Relaxed structures: R-3m NaTlO2(10-14) on Fd-3m Si(111)

4 cells of NaTlO2(10-14) on 7 of Si(111), with [1-210] along [1-21]; the film is strained by +0.9% and −0.9% in the plane and +0.4% along its normal. The learned potential PET-MAD placed the film on the substrate, for up to three pairs of terminations. DFT then relaxed up to 6 Å on each side of the interface, with the rest of the substrate held and the rest of the film rigid, and the same atoms of each slab alone.

The strained slab of R-3m NaTlO2(10-14) alone (40 Na, 80 O and 40 Tl atoms), relaxed in r2SCAN+rVV10:
160
Lattice="0 6.6516 0 -13.441 -3.3258 0 0 0 34.56" pbc="T T F"
O -7.666 -0.973 6.545
O -7.665 2.353 6.545
O -0.945 2.356 6.545
O -0.945 5.682 6.545
Na -12.582 -2.63 6.568
O -10.699 -0.968 6.646
O -3.978 -0.969 6.646
Na -12.581 0.694 6.568
Tl -9.12 0.692 6.646
Na -5.86 0.696 6.568
Tl -2.399 0.693 6.647
O -10.698 2.358 6.645
O -3.978 2.357 6.646
Tl -9.12 4.018 6.647
Na -5.861 4.019 6.569
Tl -2.399 4.019 6.646
O -9.317 0.693 8.948
O -2.596 0.694 8.949
O -9.317 4.019 8.948
O -2.596 4.019 8.948
O -12.459 -2.632 9.021
Tl -10.88 -0.97 8.976
Na -7.528 -0.973 8.996
Tl -4.16 -0.97 8.976
O -12.459 0.694 9.021
O -5.738 0.693 9.021
Na -7.53 2.349 8.997
Tl -10.88 2.356 8.975
Tl -4.159 2.356 8.976
Na -0.809 2.355 8.997
O -5.738 4.019 9.021
Na -0.81 5.679 8.997
Tl -12.59 -2.635 11.347
O -11.013 -0.963 11.288
O -4.293 -0.963 11.288
Tl -12.59 0.69 11.347
Na -9.231 0.692 11.347
Tl -5.869 0.69 11.347
Na -2.51 0.692 11.347
O -11.013 2.363 11.288
O -4.293 2.363 11.288
Na -9.231 4.018 11.347
Tl -5.869 4.016 11.347
Na -2.51 4.018 11.347
O -7.449 -0.979 11.406
O -7.449 2.346 11.406
O -0.728 2.346 11.406
O -0.728 5.672 11.406
O -12.721 -2.626 13.66
Na -10.939 -0.971 13.72
Tl -7.577 -0.973 13.719
Na -4.218 -0.971 13.72
O -12.721 0.7 13.66
O -6.001 0.7 13.66
Na -10.939 2.355 13.72
Tl -7.577 2.353 13.719
Na -4.218 2.355 13.72
Tl -0.856 2.353 13.719
O -6.001 4.026 13.66
Tl -0.856 5.679 13.719
O -9.157 0.683 13.779
O -2.436 0.683 13.779
O -9.157 4.009 13.779
O -2.436 4.009 13.779
O -7.708 -0.963 16.033
O -7.708 2.363 16.033
O -0.988 2.363 16.033
O -0.988 5.689 16.033
Na -12.647 -2.634 16.093
Na -12.647 0.692 16.093
Tl -9.285 0.69 16.092
Na -5.926 0.692 16.093
Tl -2.564 0.69 16.092
Tl -9.285 4.016 16.092
Na -5.926 4.018 16.093
Tl -2.564 4.016 16.092
O -10.864 -0.979 16.152
O -4.144 -0.979 16.152
O -10.864 2.346 16.152
O -4.144 2.346 16.152
O -9.416 0.7 18.405
O -2.696 0.7 18.405
O -9.416 4.026 18.405
O -2.696 4.026 18.405
O -12.572 -2.642 18.524
Tl -10.993 -0.972 18.464
Na -7.634 -0.971 18.465
Tl -4.272 -0.973 18.464
O -12.572 0.683 18.524
O -5.852 0.683 18.524
Tl -10.993 2.353 18.464
Na -7.634 2.355 18.465
Tl -4.272 2.353 18.464
Na -0.913 2.355 18.465
O -5.852 4.009 18.524
Na -0.913 5.681 18.465
Tl -12.7 -2.635 20.837
O -11.124 -0.963 20.778
O -4.404 -0.963 20.778
Tl -12.7 0.69 20.837
Na -9.342 0.692 20.838
Tl -5.98 0.69 20.837
Na -2.621 0.692 20.838
O -11.124 2.363 20.778
O -4.404 2.363 20.778
Na -9.342 4.018 20.838
Tl -5.98 4.016 20.837
Na -2.621 4.018 20.838
O -7.56 -0.979 20.897
O -7.56 2.346 20.897
O -0.839 2.346 20.897
O -0.839 5.672 20.897
O -12.832 -2.626 23.15
Na -11.05 -0.971 23.21
Tl -7.688 -0.973 23.209
Na -4.329 -0.971 23.21
O -12.832 0.7 23.15
O -6.112 0.7 23.15
Na -11.05 2.355 23.21
Tl -7.688 2.353 23.209
Na -4.329 2.355 23.21
Tl -0.967 2.353 23.209
O -6.112 4.026 23.15
Tl -0.967 5.679 23.209
O -9.268 0.684 23.269
O -2.547 0.684 23.269
O -9.268 4.009 23.269
O -2.547 4.009 23.269
O -7.82 -0.974 25.533
O -7.82 2.352 25.533
O -1.099 2.352 25.533
O -1.099 5.678 25.533
Na -12.756 -2.638 25.562
O -10.97 -0.974 25.596
O -4.249 -0.974 25.596
Na -12.756 0.688 25.562
Tl -9.401 0.689 25.579
Na -6.035 0.688 25.562
Tl -2.68 0.689 25.579
O -10.97 2.352 25.596
O -4.249 2.352 25.596
Tl -9.401 4.014 25.579
Na -6.035 4.014 25.562
Tl -2.68 4.014 25.579
Tl -11.164 -0.975 27.911
Tl -4.444 -0.975 27.911
O -9.584 0.689 27.909
O -2.864 0.689 27.909
Tl -11.164 2.351 27.911
Tl -4.444 2.351 27.911
O -9.584 4.015 27.909
O -2.864 4.015 27.909
O -12.622 -2.639 28.016
Na -7.708 -0.976 27.989
O -12.622 0.687 28.016
O -5.902 0.687 28.016
Na -7.708 2.35 27.989
Na -0.987 2.35 27.989
O -5.902 4.013 28.016
Na -0.987 5.676 27.989
